Relaxed structures: P42/mnm SnO2(101) on C2/c SrGa4O7(100)

2 cells of SnO2(101) on 1 of SrGa4O7(100), with [10-1] along [001]; the film is strained by −0.5% and −3.0% in the plane and +1.6% along its normal. The learned potential PET-MAD placed the film on the substrate, for up to three pairs of terminations. DFT then relaxed up to 6 Å on each side of the interface, with the rest of the substrate held and the rest of the film rigid, and the same atoms of each slab alone.

The interface (24 Ga, 98 O, 28 Sn and 6 Sr atoms), relaxed in r2SCAN+rVV10:
156
Lattice="5.7054 0 0 0 9.2136 0 0 0 50.4" pbc="T T F"
O 1.143 0.015 6.797
O 3.999 9.194 6.793
Sr 2.345 2.214 7.127
Sr 5.206 6.998 7.127
Ga 5.364 0.55 7.898
Ga 2.516 8.66 7.891
O 0.568 5.059 8.048
O 0.07 2.299 8.082
O 3.418 4.145 8.053
O 2.922 6.909 8.074
Ga 2.232 5.376 8.749
Ga 5.085 3.833 8.75
O 3.035 0.829 9.034
O 0.172 8.378 9.039
O 4.872 4.059 10.58
O 2.019 5.159 10.58
Ga 3.149 0.813 10.863
Ga 0.296 8.399 10.865
O 4.816 0.436 11.545
Ga 3.211 4.026 11.509
Ga 0.359 5.19 11.51
O 1.963 8.777 11.545
O 2.521 2.38 11.561
O 5.373 6.834 11.567
Sr 0.634 1.728 13.052
O 0.634 4.276 13.052
O 3.487 4.937 13.052
Sr 3.487 7.485 13.052
O 2.158 0.436 14.558
O 4.531 2.369 14.615
Ga 3.885 4.05 14.598
Ga 1.033 5.164 14.598
O 1.678 6.844 14.615
O 5.011 8.777 14.558
Ga 3.818 0.814 15.232
Ga 0.966 8.399 15.232
O 2.22 4.017 15.493
O 5.073 5.197 15.493
O 3.724 0.59 17.088
O 0.871 8.624 17.088
Ga 2.125 3.793 17.35
Ga 4.978 5.421 17.35
Ga 2.058 0.557 17.983
O 1.413 2.237 17.967
O 3.785 4.17 18.023
O 0.933 5.043 18.023
O 4.265 6.976 17.967
Ga 4.911 8.657 17.983
O 5.309 0.331 19.53
Sr 5.309 2.879 19.53
Sr 2.457 6.335 19.53
O 2.457 8.883 19.53
O 1.203 4.253 20.83
O 4.056 4.961 20.83
O 3.425 2.104 20.948
O 0.573 7.111 20.948
Ga 2.659 0.471 21.175
Ga 5.512 8.743 21.175
Ga 2.831 3.712 21.409
Ga 5.684 5.502 21.408
O 1.02 0.622 22.129
O 3.873 8.594 22.129
O 2.812 4.037 23.23
O 5.664 5.182 23.23
Ga 1.212 4.111 24.044
Ga 4.065 5.108 24.044
Ga 0.974 0.741 24.102
Ga 3.827 8.478 24.101
O 2.844 0.915 24.307
O 5.696 8.303 24.307
O 0.371 2.567 24.559
O 3.224 6.653 24.56
O 4.105 4.334 25.724
O 1.252 4.886 25.723
O 0.992 0.546 26.07
O 3.844 8.673 26.07
Sn 2.834 1.095 26.547
Sn 5.687 8.125 26.547
Sn 0.028 3.38 26.556
Sn 2.881 5.84 26.555
O 4.523 1.99 27.319
O 1.803 2.684 27.316
O 4.655 6.536 27.315
O 1.67 7.229 27.319
O 0.112 4.282 28.416
O 2.964 4.938 28.415
O 2.906 0.354 28.495
O 0.053 8.866 28.495
Sn 4.631 1.144 29.249
Sn 1.808 3.468 29.234
Sn 4.66 5.752 29.234
Sn 1.778 8.076 29.249
O 3.457 7.183 30.049
O 0.605 2.037 30.05
O 3.473 2.601 30.056
O 0.62 6.619 30.057
O 4.761 0.259 31.102
O 1.912 4.354 31.103
O 4.761 4.866 31.102
O 1.912 8.961 31.103
Sn 0.708 1.156 31.936
Sn 3.56 3.46 31.935
Sn 0.708 5.763 31.936
Sn 3.56 8.067 31.935
O 2.362 2.052 32.77
O 5.21 2.566 32.767
O 2.362 6.659 32.77
O 5.21 7.173 32.767
O 0.839 0.259 33.801
O 3.696 4.354 33.803
O 0.839 4.866 33.801
O 3.696 8.961 33.803
Sn 2.492 1.156 34.636
Sn 5.344 3.46 34.635
Sn 2.492 5.763 34.636
Sn 5.344 8.067 34.635
O 4.146 2.052 35.47
O 1.289 2.566 35.467
O 4.146 6.659 35.47
O 1.289 7.173 35.467
O 2.623 0.259 36.501
O 5.479 4.354 36.503
O 2.623 4.866 36.501
O 5.479 8.961 36.503
Sn 4.276 1.156 37.336
Sn 1.422 3.46 37.335
Sn 4.276 5.763 37.336
Sn 1.422 8.067 37.335
O 0.224 2.052 38.17
O 3.073 2.566 38.167
O 0.224 6.659 38.17
O 3.073 7.173 38.167
O 4.394 0.258 39.193
O 1.545 4.361 39.191
O 4.394 4.864 39.193
O 1.545 8.968 39.191
Sn 0.333 1.123 40.037
Sn 3.184 3.492 40.037
Sn 0.333 5.729 40.037
Sn 3.184 8.098 40.037
O 1.993 2.047 40.794
O 4.848 2.571 40.791
O 1.993 6.654 40.794
O 4.848 7.178 40.791
O 0.468 0.278 41.962
O 3.322 4.339 41.96
O 0.468 4.885 41.962
O 3.322 8.946 41.96
Sn 2.175 1.33 42.691
Sn 5.029 3.283 42.69
Sn 2.175 5.937 42.691
Sn 5.029 7.89 42.69
O 3.803 1.989 43.593
O 0.952 2.628 43.592
O 3.803 6.596 43.593
O 0.952 7.235 43.592

The strained slab of P42/mnm SnO2(101) alone (56 O and 28 Sn atoms), relaxed in r2SCAN+rVV10:
84
Lattice="5.7054 0 0 0 9.2136 0 0 0 32" pbc="T T F"
O 1.192 0.324 7.055
O 4.045 4.291 7.057
O 1.192 4.931 7.056
O 4.045 8.898 7.056
Sn 2.822 0.982 7.948
Sn 5.675 3.633 7.949
Sn 2.822 5.589 7.949
Sn 5.675 8.24 7.949
O 4.528 2.032 8.675
O 1.675 2.582 8.675
O 4.529 6.639 8.675
O 1.674 7.189 8.675
O 2.997 0.263 9.839
O 0.145 4.353 9.84
O 2.997 4.869 9.84
O 0.145 8.96 9.839
Sn 4.658 1.187 10.601
Sn 1.806 3.427 10.601
Sn 4.658 5.794 10.601
Sn 1.806 8.035 10.601
O 0.598 2.054 11.44
O 3.45 2.56 11.438
O 0.598 6.661 11.439
O 3.45 7.167 11.439
O 4.765 0.259 12.465
O 1.916 4.355 12.466
O 4.765 4.866 12.465
O 1.916 8.962 12.466
Sn 0.712 1.157 13.3
Sn 3.564 3.46 13.299
Sn 0.712 5.763 13.3
Sn 3.564 8.067 13.299
O 2.367 2.053 14.134
O 5.215 2.566 14.13
O 2.367 6.66 14.134
O 5.215 7.173 14.13
O 0.843 0.259 15.165
O 3.7 4.355 15.166
O 0.843 4.866 15.165
O 3.7 8.962 15.166
Sn 2.496 1.157 16
Sn 5.348 3.46 15.998
Sn 2.496 5.763 16
Sn 5.348 8.067 15.998
O 4.151 2.053 16.834
O 1.293 2.566 16.83
O 4.151 6.66 16.834
O 1.293 7.173 16.83
O 2.627 0.259 17.865
O 5.484 4.355 17.866
O 2.627 4.866 17.865
O 5.484 8.962 17.866
Sn 4.28 1.157 18.7
Sn 1.426 3.46 18.698
Sn 4.28 5.763 18.7
Sn 1.426 8.067 18.698
O 0.229 2.053 19.533
O 3.077 2.566 19.53
O 0.229 6.66 19.533
O 3.077 7.173 19.53
O 4.398 0.258 20.556
O 1.549 4.361 20.555
O 4.398 4.865 20.556
O 1.549 8.968 20.555
Sn 0.337 1.123 21.401
Sn 3.189 3.492 21.4
Sn 0.337 5.73 21.401
Sn 3.189 8.099 21.4
O 1.997 2.048 22.157
O 4.852 2.571 22.155
O 1.997 6.654 22.157
O 4.852 7.178 22.155
O 0.472 0.279 23.326
O 3.326 4.34 23.324
O 0.472 4.886 23.326
O 3.326 8.946 23.324
Sn 2.18 1.331 24.055
Sn 5.034 3.284 24.054
Sn 2.18 5.938 24.055
Sn 5.034 7.89 24.054
O 3.808 1.99 24.956
O 0.956 2.628 24.955
O 3.808 6.597 24.956
O 0.956 7.235 24.955

The interface (24 Ga, 98 O, 28 Sn and 6 Sr atoms), relaxed in r2SCAN+rVV10:
156
Lattice="5.7054 0 0 0 9.2136 0 0 0 50.4" pbc="T T F"
O 0.101 2.449 6.741
O 3.186 3.858 6.971
O 2.958 6.832 6.958
Ga 5.174 0.917 7.146
O 0.336 5.387 7.068
Ga 4.935 4.009 7.274
Ga 2.103 5.235 7.307
O 3.442 0.593 7.65
Ga 2.339 8.292 7.616
O 0.485 8.691 7.62
O 4.875 3.921 9.275
O 2.029 5.194 9.286
Ga 3.274 0.928 9.505
Ga 0.274 8.289 9.465
O 2.144 8.602 9.67
O 4.919 0.42 10.14
Ga 3.219 4.06 10.102
Ga 0.358 5.1 10.069
O 2.547 2.344 10.277
O 5.399 6.805 10.251
Sr 0.634 1.728 11.693
O 0.634 4.276 11.693
O 3.487 4.937 11.693
Sr 3.487 7.485 11.693
O 2.158 0.436 13.2
Ga 3.885 4.05 13.24
Ga 1.033 5.164 13.24
O 5.011 8.777 13.2
O 4.531 2.369 13.256
O 1.678 6.844 13.256
Ga 3.818 0.814 13.873
Ga 0.966 8.399 13.873
O 2.22 4.017 14.135
O 5.073 5.197 14.135
O 3.724 0.59 15.73
O 0.871 8.624 15.73
Ga 2.125 3.793 15.991
Ga 4.978 5.421 15.991
Ga 2.058 0.557 16.625
O 1.413 2.237 16.608
O 4.265 6.976 16.608
Ga 4.911 8.657 16.625
O 3.785 4.17 16.665
O 0.933 5.043 16.665
O 5.309 0.331 18.171
Sr 5.309 2.879 18.171
Sr 2.457 6.335 18.171
O 2.457 8.883 18.171
Ga 2.864 0.616 19.66
Ga 0.011 8.598 19.661
O 3.546 2.257 19.844
O 1.227 4.197 19.784
O 4.08 5.017 19.784
O 0.694 6.957 19.844
O 1.166 0.606 20.472
Ga 2.863 3.832 20.536
Ga 0.011 5.382 20.536
O 4.019 8.609 20.473
Ga 1.016 0.901 22.273
Ga 3.869 8.315 22.273
O 2.881 3.841 22.413
O 0.029 5.374 22.413
O 0.457 2.531 22.684
O 3.31 6.684 22.683
O 2.53 0.183 22.995
O 5.382 9.033 22.995
Ga 0.982 4.081 23.433
Ga 3.835 5.134 23.433
Sr 4.081 1.922 23.727
Sr 1.228 7.294 23.726
O 4.937 4.203 24.603
O 2.084 5.013 24.602
O 0.061 1.872 25.724
O 2.914 7.346 25.725
O 2.965 2.447 25.783
O 0.113 6.771 25.783
Sn 4.621 3.419 26.518
Sn 1.768 5.798 26.518
Sn 1.658 1.288 26.733
Sn 4.511 7.93 26.733
O 3.356 0.245 27.444
O 0.616 4.306 27.35
O 3.469 4.91 27.35
O 0.504 8.971 27.443
O 4.736 2.575 28.441
O 1.884 6.642 28.441
O 1.881 2.066 28.563
O 4.733 7.151 28.563
Sn 3.567 1.151 29.299
Sn 0.651 3.487 29.292
Sn 3.505 5.729 29.292
Sn 0.714 8.066 29.299
O 5.203 0.257 30.13
O 2.303 4.362 30.131
O 5.155 4.854 30.131
O 2.351 8.959 30.13
O 3.648 2.05 31.158
O 0.79 2.561 31.157
O 3.648 6.656 31.158
O 0.79 7.168 31.157
Sn 5.295 1.155 31.99
Sn 2.443 3.458 31.991
Sn 5.295 5.762 31.99
Sn 2.443 8.065 31.991
O 1.241 0.261 32.822
O 4.098 4.354 32.825
O 1.241 4.868 32.822
O 4.098 8.961 32.825
O 5.431 2.05 33.858
O 2.574 2.561 33.856
O 5.431 6.656 33.858
O 2.574 7.168 33.856
Sn 1.374 1.155 34.69
Sn 4.227 3.458 34.691
Sn 1.374 5.762 34.69
Sn 4.227 8.065 34.691
O 3.024 0.261 35.522
O 0.176 4.354 35.525
O 3.024 4.868 35.522
O 0.176 8.961 35.525
O 1.51 2.05 36.558
O 4.358 2.561 36.556
O 1.51 6.656 36.558
O 4.358 7.168 36.556
Sn 3.158 1.155 37.39
Sn 0.306 3.458 37.391
Sn 3.158 5.762 37.39
Sn 0.306 8.065 37.391
O 4.808 0.261 38.222
O 1.96 4.354 38.225
O 4.808 4.868 38.222
O 1.96 8.961 38.225
O 3.28 2.056 39.246
O 0.424 2.56 39.248
O 3.28 6.663 39.246
O 0.424 7.166 39.248
Sn 4.92 1.187 40.092
Sn 2.068 3.425 40.092
Sn 4.92 5.794 40.092
Sn 2.068 8.031 40.092
O 0.878 0.266 40.846
O 3.728 4.349 40.849
O 0.878 4.873 40.846
O 3.728 8.956 40.849
O 5.057 2.034 42.015
O 2.203 2.58 42.017
O 5.057 6.641 42.015
O 2.203 7.187 42.017
Sn 1.06 0.978 42.745
Sn 3.911 3.632 42.746
Sn 1.06 5.585 42.745
Sn 3.911 8.239 42.746
O 2.688 0.323 43.647
O 5.539 4.292 43.648
O 2.688 4.93 43.647
O 5.539 8.898 43.648

The interface (24 Ga, 98 O, 28 Sn and 6 Sr atoms), relaxed in r2SCAN+rVV10:
156
Lattice="5.7054 0 0 0 9.2136 0 0 0 51.2" pbc="T T F"
O 3.527 9.06 6.508
Sr 4.581 6.844 6.921
O 3.481 4.676 7.418
O 5.555 2.338 7.474
Ga 4.614 0.867 7.615
O 0.439 5.246 7.67
Ga 2.163 8.857 7.816
Ga 4.971 3.895 8.134
Ga 2.101 5.417 8.317
O 2.631 7.177 8.299
O 0.29 8.779 8.27
O 3.082 0.997 8.733
O 4.805 3.959 10.043
O 1.937 4.927 10.094
Ga 0.311 8.374 10.228
Ga 3.169 0.825 10.546
O 5.331 6.785 10.787
O 4.846 0.33 11.034
Ga 3.206 3.977 11.031
Ga 0.287 5.108 10.954
O 1.915 8.768 11.016
O 2.66 2.317 11.404
Sr 0.634 1.728 12.545
O 0.634 4.276 12.545
O 3.487 4.937 12.545
Sr 3.487 7.485 12.545
O 2.158 0.436 14.052
O 4.531 2.369 14.108
Ga 3.885 4.05 14.091
Ga 1.033 5.164 14.091
O 1.678 6.844 14.108
O 5.011 8.777 14.052
Ga 3.818 0.814 14.725
Ga 0.966 8.399 14.725
O 2.22 4.017 14.986
O 5.073 5.197 14.986
O 3.724 0.59 16.582
O 0.871 8.624 16.582
Ga 2.125 3.793 16.843
Ga 4.978 5.421 16.843
Ga 2.058 0.557 17.477
O 1.413 2.237 17.46
O 3.785 4.17 17.516
O 0.933 5.043 17.516
O 4.265 6.976 17.46
Ga 4.911 8.657 17.477
O 5.309 0.331 19.023
Sr 5.309 2.879 19.023
Sr 2.457 6.335 19.023
O 2.457 8.883 19.023
Ga 2.737 0.609 20.543
O 3.418 2.299 20.482
O 1.183 4.276 20.477
O 0.589 7.054 20.531
Ga 5.59 8.728 20.64
O 3.947 5.168 21.115
Ga 2.694 3.693 21.336
Ga 0.106 5.499 21.298
O 1.084 0.734 21.382
O 3.9 8.714 21.444
Ga 3.859 5.431 23.138
O 2.667 4.036 23.168
O 0.023 5.429 23.175
Ga 0.887 1.026 23.278
Ga 3.728 8.678 23.35
O 0.204 2.662 23.451
O 5.454 8.897 23.7
O 3.227 6.945 23.761
O 2.406 0.434 24.05
Ga 1.04 4.008 24.219
Sr 1.068 7.294 24.837
O 1.311 5.042 25.648
O 5.099 3.394 26.726
O 2.198 2.638 26.786
O 2.408 7.677 26.826
O 5.296 8.021 26.769
Sn 1.082 4.193 27.478
Sn 3.882 2.188 27.672
Sn 3.958 6.799 27.721
Sn 1.099 8.879 27.796
O 2.795 5.221 28.352
O 5.629 5.743 28.401
O 2.794 0.624 28.502
O 5.581 1.127 28.453
O 1.24 3.472 29.47
O 4.093 2.94 29.552
O 4.145 7.573 29.568
O 1.292 8.018 29.597
Sn 0.064 2.063 30.323
Sn 2.885 4.362 30.295
Sn 0.067 6.583 30.328
Sn 2.935 8.993 30.372
O 4.572 0.666 31.186
O 1.698 1.158 31.165
O 4.537 5.238 31.159
O 1.703 5.73 31.175
O 0.172 2.941 32.195
O 3.02 3.453 32.194
O 0.172 7.548 32.195
O 3.02 8.059 32.194
Sn 1.82 2.047 33.027
Sn 4.673 4.35 33.028
Sn 1.82 6.654 33.027
Sn 4.673 8.957 33.028
O 0.622 0.639 33.862
O 3.47 1.153 33.859
O 0.622 5.246 33.862
O 3.47 5.76 33.859
O 1.956 2.941 34.895
O 4.804 3.453 34.893
O 1.956 7.548 34.895
O 4.804 8.059 34.893
Sn 3.604 2.047 35.727
Sn 0.752 4.35 35.728
Sn 3.604 6.654 35.727
Sn 0.752 8.957 35.728
O 2.406 0.639 36.562
O 5.254 1.153 36.559
O 2.406 5.246 36.562
O 5.254 5.76 36.559
O 3.74 2.941 37.595
O 0.882 3.453 37.593
O 3.74 7.548 37.595
O 0.882 8.059 37.593
Sn 5.388 2.047 38.427
Sn 2.535 4.35 38.428
Sn 5.388 6.654 38.427
Sn 2.535 8.957 38.428
O 4.19 0.639 39.262
O 1.333 1.153 39.259
O 4.19 5.246 39.262
O 1.333 5.76 39.259
O 5.51 2.948 40.283
O 2.654 3.451 40.285
O 5.51 7.555 40.283
O 2.654 8.058 40.285
Sn 1.444 2.079 41.129
Sn 4.298 4.316 41.129
Sn 1.444 6.686 41.129
Sn 4.298 8.923 41.129
O 0.253 0.634 41.886
O 3.108 1.158 41.883
O 0.253 5.241 41.886
O 3.108 5.765 41.883
O 1.582 2.926 43.052
O 4.433 3.472 43.054
O 1.582 7.533 43.052
O 4.433 8.079 43.054
Sn 3.289 1.87 43.782
Sn 0.435 4.524 43.783
Sn 3.289 6.477 43.782
Sn 0.435 9.131 43.783
O 2.063 0.576 44.685
O 4.918 1.215 44.684
O 2.063 5.183 44.685
O 4.918 5.822 44.684
